Relaxed structures: Pm-3n V3Si(110) on P63mc CdS(11-20)

3 cells of V3Si(110) on 2 of CdS(11-20), with [1-10] along [0001]; the film is strained by +2.5% and +2.3% in the plane and −1.9% along its normal. The learned potential PET-MAD placed the film on the substrate, for up to three pairs of terminations. DFT then relaxed up to 6 Å on each side of the interface, with the rest of the substrate held and the rest of the film rigid, and the same atoms of each slab alone.

The interface (36 Cd, 36 S, 24 Si and 72 V atoms), relaxed in r2SCAN+rVV10:
168
Lattice="6.7608 0 0 0 14.3734 0 0 0 43.2" pbc="T T F"
S 0.743 2.268 6.612
S 4.123 4.918 6.616
S 0.743 9.455 6.612
S 4.123 12.104 6.616
Cd 3.047 2.802 7.231
Cd 6.428 4.382 7.23
Cd 3.047 9.989 7.231
Cd 6.428 11.569 7.23
Cd 6.753 1.165 8.734
Cd 3.371 6.02 8.737
Cd 6.753 8.352 8.734
Cd 3.371 13.207 8.737
S 4.187 1.238 8.834
S 0.806 5.948 8.833
S 4.187 8.425 8.834
S 0.806 13.135 8.833
S 0.809 2.373 10.855
Cd 3.357 2.417 10.927
S 4.19 4.813 10.857
Cd 6.738 4.767 10.927
S 0.809 9.56 10.855
Cd 3.357 9.604 10.927
S 4.19 11.999 10.857
Cd 6.738 11.954 10.927
Cd 0.003 1.198 12.953
S 4.223 1.198 12.953
S 0.842 5.989 12.953
Cd 3.383 5.989 12.953
Cd 0.003 8.384 12.953
S 4.223 8.384 12.953
S 0.842 13.176 12.953
Cd 3.383 13.176 12.953
S 0.842 2.396 15.027
Cd 3.383 2.396 15.027
Cd 0.003 4.791 15.027
S 4.223 4.791 15.027
S 0.842 9.582 15.027
Cd 3.383 9.582 15.027
Cd 0.003 11.978 15.027
S 4.223 11.978 15.027
Cd 0.003 1.198 17.102
S 4.223 1.198 17.102
S 0.842 5.989 17.102
Cd 3.383 5.989 17.102
Cd 0.003 8.384 17.102
S 4.223 8.384 17.102
S 0.842 13.176 17.102
Cd 3.383 13.176 17.102
S 4.281 4.59 18.992
Cd 0.044 4.598 19.077
S 0.878 9.642 19.13
Cd 3.415 9.657 19.151
Cd 0.008 12.007 19.168
S 4.254 12.037 19.162
S 0.799 2.213 19.332
Cd 3.354 2.225 19.297
S 1.067 6.009 20.888
Cd 3.598 6.009 20.919
Cd 6.757 8.285 21.023
S 0.996 13.197 21.142
S 4.251 8.413 21.19
Cd 3.52 13.324 21.238
Cd 6.548 1.048 21.406
S 4.046 1.392 21.629
S 4.914 4.796 22.833
S 4.847 11.996 22.967
Cd 0.839 5.454 23.324
Cd 1.147 11.858 23.29
S 0.774 8.578 23.506
Cd 2.921 3.221 23.594
Cd 3.417 8.588 23.619
S 6.468 1.101 24.205
V 5.825 3.519 24.718
V 3.956 5.767 24.744
V 3.935 0.83 24.756
V 5.809 7.929 24.843
V 3.707 11.242 24.811
V 5.77 13.146 24.795
V 1.379 2.278 25.629
V 1.514 7.147 25.563
V 1.422 9.639 25.552
V 1.381 14.339 25.64
V 1.492 4.68 25.777
V 1.407 11.95 25.893
V 4.054 3.503 26.276
V 5.644 5.886 26.27
V 4.006 8.385 26.295
V 5.596 10.713 26.327
V 5.571 1.186 26.407
V 4.029 13.162 26.357
Si 3.121 1.152 27.19
Si 6.484 3.524 27.197
Si 3.197 5.93 27.171
Si 6.531 8.343 27.168
Si 3.164 10.731 27.221
Si 6.436 13.162 27.237
V 0.602 1.146 27.946
V 2.29 3.522 27.916
V 0.619 5.928 27.913
V 2.312 8.32 27.885
V 0.541 10.729 27.916
V 2.245 13.161 27.969
V 4.818 2.362 28.781
V 4.834 4.741 28.803
V 4.804 7.143 28.777
V 4.819 9.53 28.777
V 4.82 11.928 28.824
V 4.813 14.337 28.81
V 2.284 1.167 29.646
V 0.584 3.555 29.627
V 2.297 5.955 29.593
V 0.577 8.342 29.605
V 2.291 10.726 29.626
V 0.578 13.134 29.631
Si 6.506 1.155 30.385
Si 3.126 3.553 30.387
Si 6.506 5.946 30.385
Si 3.126 8.344 30.387
Si 6.506 10.737 30.385
Si 3.126 13.135 30.387
V 3.976 1.159 31.175
V 5.657 3.552 31.175
V 3.976 5.95 31.175
V 5.657 8.343 31.175
V 3.976 10.742 31.175
V 5.657 13.134 31.175
V 1.435 2.354 31.987
V 1.435 4.75 31.987
V 1.435 7.145 31.987
V 1.435 9.541 31.987
V 1.435 11.936 31.987
V 1.435 14.332 31.987
V 5.645 1.158 32.839
V 3.985 3.551 32.842
V 5.645 5.949 32.839
V 3.985 8.343 32.842
V 5.645 10.74 32.839
V 3.985 13.134 32.842
Si 3.138 1.157 33.62
Si 6.491 3.553 33.619
Si 3.138 5.948 33.62
Si 6.491 8.344 33.619
Si 3.138 10.739 33.62
Si 6.491 13.135 33.619
V 0.693 1.158 34.353
V 2.175 3.554 34.353
V 0.693 5.949 34.353
V 2.175 8.345 34.353
V 0.693 10.74 34.353
V 2.175 13.136 34.353
V 4.817 2.356 35.208
V 4.814 4.75 35.208
V 4.817 7.147 35.208
V 4.814 9.541 35.208
V 4.817 11.938 35.208
V 4.814 14.332 35.208
V 2.354 1.157 36.097
V 0.514 3.554 36.096
V 2.354 5.949 36.097
V 0.514 8.346 36.096
V 2.354 10.74 36.097
V 0.514 13.137 36.096
Si 6.588 1.159 36.621
Si 3.043 3.552 36.619
Si 6.588 5.95 36.621
Si 3.043 8.343 36.619
Si 6.588 10.742 36.621
Si 3.043 13.134 36.619

The strained slab of Pm-3n V3Si(110) alone (24 Si and 72 V atoms), relaxed in r2SCAN+rVV10:
96
Lattice="6.7608 0 0 0 14.3734 0 0 0 25.6" pbc="T T F"
V 3.792 1.147 6.915
V 5.844 3.543 6.915
V 3.792 5.938 6.915
V 5.844 8.334 6.915
V 3.792 10.729 6.915
V 5.844 13.125 6.915
V 1.439 2.347 7.78
V 1.438 4.744 7.779
V 1.439 7.138 7.78
V 1.438 9.535 7.779
V 1.439 11.93 7.78
V 1.438 14.326 7.779
V 5.577 1.149 8.272
V 4.061 3.545 8.272
V 5.577 5.94 8.272
V 4.061 8.336 8.272
V 5.577 10.731 8.272
V 4.061 13.127 8.272
Si 3.171 1.149 9.284
Si 6.468 3.545 9.283
Si 3.171 5.941 9.284
Si 6.468 8.336 9.283
Si 3.171 10.732 9.284
Si 6.468 13.127 9.283
V 0.598 1.149 9.973
V 2.28 3.545 9.974
V 0.598 5.941 9.973
V 2.28 8.336 9.974
V 0.598 10.732 9.973
V 2.28 13.127 9.974
V 4.82 2.347 10.857
V 4.82 4.743 10.857
V 4.82 7.138 10.857
V 4.82 9.534 10.857
V 4.82 11.93 10.857
V 4.82 14.325 10.857
V 2.294 1.15 11.674
V 0.585 3.545 11.673
V 2.294 5.941 11.674
V 0.585 8.336 11.673
V 2.294 10.732 11.674
V 0.585 13.127 11.673
Si 6.51 1.148 12.441
Si 3.13 3.546 12.443
Si 6.51 5.939 12.441
Si 3.13 8.337 12.443
Si 6.51 10.73 12.441
Si 3.13 13.128 12.443
V 3.98 1.152 13.231
V 5.661 3.545 13.231
V 3.98 5.943 13.231
V 5.661 8.336 13.231
V 3.98 10.735 13.231
V 5.661 13.127 13.231
V 1.439 2.347 14.043
V 1.439 4.743 14.043
V 1.439 7.138 14.043
V 1.439 9.534 14.043
V 1.439 11.929 14.043
V 1.439 14.325 14.043
V 5.649 1.151 14.895
V 3.989 3.544 14.898
V 5.649 5.942 14.895
V 3.989 8.336 14.898
V 5.649 10.733 14.895
V 3.989 13.127 14.898
Si 3.142 1.149 15.676
Si 6.495 3.546 15.675
Si 3.142 5.941 15.676
Si 6.495 8.337 15.675
Si 3.142 10.732 15.676
Si 6.495 13.128 15.675
V 0.696 1.151 16.409
V 2.179 3.547 16.409
V 0.696 5.942 16.409
V 2.179 8.338 16.409
V 0.696 10.733 16.409
V 2.179 13.129 16.409
V 4.82 2.349 17.264
V 4.818 4.743 17.263
V 4.82 7.14 17.264
V 4.818 9.534 17.263
V 4.82 11.931 17.264
V 4.818 14.325 17.263
V 2.358 1.15 18.153
V 0.518 3.547 18.152
V 2.358 5.941 18.153
V 0.518 8.339 18.152
V 2.358 10.733 18.153
V 0.518 13.13 18.152
Si 6.591 1.152 18.677
Si 3.047 3.545 18.675
Si 6.591 5.944 18.677
Si 3.047 8.336 18.675
Si 6.591 10.735 18.677
Si 3.047 13.127 18.675

The interface (36 Cd, 36 S, 24 Si and 72 V atoms), relaxed in r2SCAN+rVV10:
168
Lattice="6.7608 0 0 0 14.3734 0 0 0 44.8" pbc="T T F"
S 0.743 2.268 7.128
S 4.123 4.918 7.132
S 0.743 9.455 7.128
S 4.123 12.104 7.132
Cd 3.047 2.802 7.747
Cd 6.428 4.382 7.746
Cd 3.047 9.989 7.747
Cd 6.428 11.569 7.746
Cd 6.753 1.165 9.249
Cd 6.753 8.352 9.249
S 4.187 1.238 9.35
S 0.806 5.948 9.349
Cd 3.371 6.02 9.253
S 4.187 8.425 9.35
S 0.806 13.135 9.349
Cd 3.371 13.207 9.253
S 0.809 2.373 11.371
Cd 3.357 2.417 11.443
S 4.19 4.813 11.373
Cd 6.738 4.767 11.443
S 0.809 9.56 11.371
Cd 3.357 9.604 11.443
S 4.19 11.999 11.373
Cd 6.738 11.954 11.443
Cd 0.003 1.198 13.468
S 4.223 1.198 13.468
S 0.842 5.989 13.468
Cd 3.383 5.989 13.468
Cd 0.003 8.384 13.468
S 4.223 8.384 13.468
S 0.842 13.176 13.468
Cd 3.383 13.176 13.468
S 0.842 2.396 15.543
Cd 3.383 2.396 15.543
Cd 0.003 4.791 15.543
S 4.223 4.791 15.543
S 0.842 9.582 15.543
Cd 3.383 9.582 15.543
Cd 0.003 11.978 15.543
S 4.223 11.978 15.543
Cd 0.003 1.198 17.618
S 4.223 1.198 17.618
S 0.842 5.989 17.618
Cd 3.383 5.989 17.618
Cd 0.003 8.384 17.618
S 4.223 8.384 17.618
S 0.842 13.176 17.618
Cd 3.383 13.176 17.618
Cd 3.452 9.776 19.545
S 0.899 2.366 19.639
S 0.937 9.658 19.624
Cd 3.441 2.414 19.734
Cd 0.079 4.731 19.728
S 4.293 4.834 19.683
S 4.296 12.118 19.744
Cd 0.076 12.064 19.757
S 4.468 8.419 21.427
Cd 0.238 8.199 21.484
Cd 3.356 13.597 21.591
Cd 3.438 6.085 21.688
S 4.335 1.475 21.896
S 0.944 5.883 21.933
S 0.937 13.017 21.904
Cd 0.116 1.333 21.951
Cd 4.648 9.966 23.342
Cd 2.094 2.043 23.593
S 4.544 5.133 23.846
S 4.613 12.694 23.846
Cd 0.976 11.96 24.221
S 0.694 9.015 24.331
Cd 0.37 6.223 24.494
Si 3.145 4.029 25.214
Si 3.288 8.816 25.24
Si 3.179 13.779 25.234
S 6.371 1.686 25.31
V 5.745 4.058 25.748
V 3.909 6.484 25.74
V 3.916 11.274 25.716
V 3.942 1.712 25.753
V 5.715 8.93 25.78
V 5.784 13.635 25.757
V 1.517 10.127 26.511
V 1.424 0.548 26.602
V 1.4 2.9 26.614
V 1.521 7.74 26.596
V 1.551 5.281 26.773
V 1.54 12.555 26.766
V 5.679 6.514 27.264
V 5.671 11.334 27.255
V 4.102 4.088 27.432
V 4.114 13.733 27.447
V 5.621 1.72 27.511
V 4.085 8.932 27.503
Si 3.155 1.725 28.218
Si 6.539 4.116 28.227
Si 3.24 6.523 28.214
Si 6.58 8.927 28.188
Si 3.228 11.312 28.209
Si 6.55 13.711 28.235
V 0.637 6.524 28.933
V 2.304 8.926 28.948
V 0.646 11.308 28.937
V 0.659 1.727 28.987
V 2.313 4.127 28.97
V 2.318 13.698 28.976
V 4.884 0.526 29.84
V 4.875 2.935 29.839
V 4.885 5.334 29.84
V 4.876 7.714 29.825
V 4.883 10.122 29.812
V 4.88 12.507 29.847
V 2.338 1.733 30.65
V 0.66 4.134 30.648
V 2.338 6.524 30.65
V 0.66 8.925 30.648
V 2.338 11.315 30.65
V 0.66 13.716 30.648
Si 6.569 1.737 31.437
Si 3.19 4.13 31.436
Si 6.569 6.528 31.437
Si 3.19 8.921 31.436
Si 6.569 11.319 31.437
Si 3.19 13.713 31.436
V 4.038 1.736 32.225
V 5.72 4.134 32.226
V 4.038 6.527 32.225
V 5.72 8.925 32.226
V 4.038 11.318 32.225
V 5.72 13.717 32.226
V 1.502 0.541 33.029
V 1.502 2.932 33.029
V 1.502 5.332 33.029
V 1.502 7.723 33.029
V 1.502 10.123 33.029
V 1.502 12.514 33.029
V 5.707 1.736 33.885
V 4.004 4.134 33.916
V 5.707 6.527 33.885
V 4.004 8.925 33.916
V 5.707 11.318 33.885
V 4.004 13.716 33.916
Si 3.189 1.737 34.636
Si 6.581 4.133 34.624
Si 3.189 6.528 34.636
Si 6.581 8.924 34.624
Si 3.189 11.319 34.636
Si 6.581 13.715 34.624
V 0.766 1.739 35.44
V 0.766 6.53 35.44
V 0.766 11.321 35.44
V 2.257 4.132 35.588
V 2.257 8.923 35.588
V 2.257 13.715 35.588
V 4.914 0.556 36.182
V 4.92 2.917 36.178
V 4.914 5.348 36.182
V 4.92 7.709 36.178
V 4.914 10.139 36.182
V 4.92 12.5 36.178
V 2.371 1.742 37.03
V 2.371 6.533 37.03
V 2.371 11.324 37.03
V 0.453 4.134 37.067
V 0.453 8.925 37.067
V 0.453 13.716 37.067
Si 6.61 1.737 37.722
Si 6.61 6.528 37.722
Si 6.61 11.319 37.722

The strained slab of Pm-3n V3Si(110) alone (24 Si and 72 V atoms), relaxed in r2SCAN+rVV10:
96
Lattice="6.7608 0 0 0 14.3734 0 0 0 25.6" pbc="T T F"
Si 3.278 4.156 6.474
Si 3.278 8.947 6.474
Si 3.278 13.738 6.474
V 3.874 1.76 7.145
V 3.874 6.551 7.145
V 3.874 11.342 7.145
V 5.812 4.157 7.219
V 5.812 8.948 7.219
V 5.812 13.74 7.219
V 1.654 0.576 8.046
V 1.654 2.939 8.044
V 1.654 5.367 8.046
V 1.654 7.731 8.044
V 1.654 10.158 8.046
V 1.654 12.522 8.044
V 5.786 1.757 8.668
V 5.786 6.548 8.668
V 5.786 11.339 8.668
V 4.261 4.152 8.756
V 4.261 8.944 8.756
V 4.261 13.735 8.756
Si 3.362 1.758 9.604
Si 6.71 4.153 9.6
Si 3.362 6.549 9.604
Si 6.71 8.944 9.6
Si 3.362 11.34 9.604
Si 6.71 13.735 9.6
V 0.8 1.758 10.315
V 2.484 4.154 10.333
V 0.8 6.549 10.315
V 2.484 8.945 10.333
V 0.8 11.34 10.315
V 2.484 13.736 10.333
V 5.042 0.568 11.2
V 5.042 2.947 11.199
V 5.042 5.359 11.2
V 5.042 7.738 11.199
V 5.042 10.15 11.2
V 5.042 12.529 11.199
V 2.501 1.754 12.013
V 0.823 4.154 12.011
V 2.501 6.545 12.013
V 0.823 8.946 12.011
V 2.501 11.336 12.013
V 0.823 13.737 12.011
Si 6.733 1.758 12.801
Si 3.353 4.151 12.799
Si 6.733 6.549 12.801
Si 3.353 8.942 12.799
Si 6.733 11.34 12.801
Si 3.353 13.733 12.799
V 4.202 1.756 13.589
V 5.883 4.155 13.589
V 4.202 6.548 13.589
V 5.883 8.946 13.589
V 4.202 11.339 13.589
V 5.883 13.738 13.589
V 1.665 0.562 14.392
V 1.665 2.953 14.392
V 1.665 5.353 14.392
V 1.665 7.744 14.392
V 1.665 10.144 14.392
V 1.665 12.535 14.392
V 5.87 1.756 15.248
V 5.87 6.548 15.248
V 5.87 11.339 15.248
V 4.167 4.155 15.28
V 4.167 8.946 15.28
V 4.167 13.737 15.28
Si 3.352 1.758 15.999
Si 6.745 4.154 15.988
Si 3.352 6.549 15.999
Si 6.745 8.945 15.988
Si 3.352 11.34 15.999
Si 6.745 13.736 15.988
V 0.929 1.76 16.804
V 0.929 6.551 16.804
V 0.929 11.342 16.804
V 2.42 4.153 16.951
V 2.42 8.944 16.951
V 2.42 13.736 16.951
V 5.077 0.577 17.546
V 5.083 2.938 17.541
V 5.077 5.369 17.546
V 5.083 7.729 17.541
V 5.077 10.16 17.546
V 5.083 12.521 17.541
V 2.534 1.763 18.393
V 0.616 4.154 18.43
V 2.534 6.554 18.393
V 0.616 8.946 18.43
V 2.534 11.345 18.393
V 0.616 13.737 18.43
Si 0.013 1.758 19.086
Si 0.013 6.549 19.086
Si 0.013 11.34 19.086
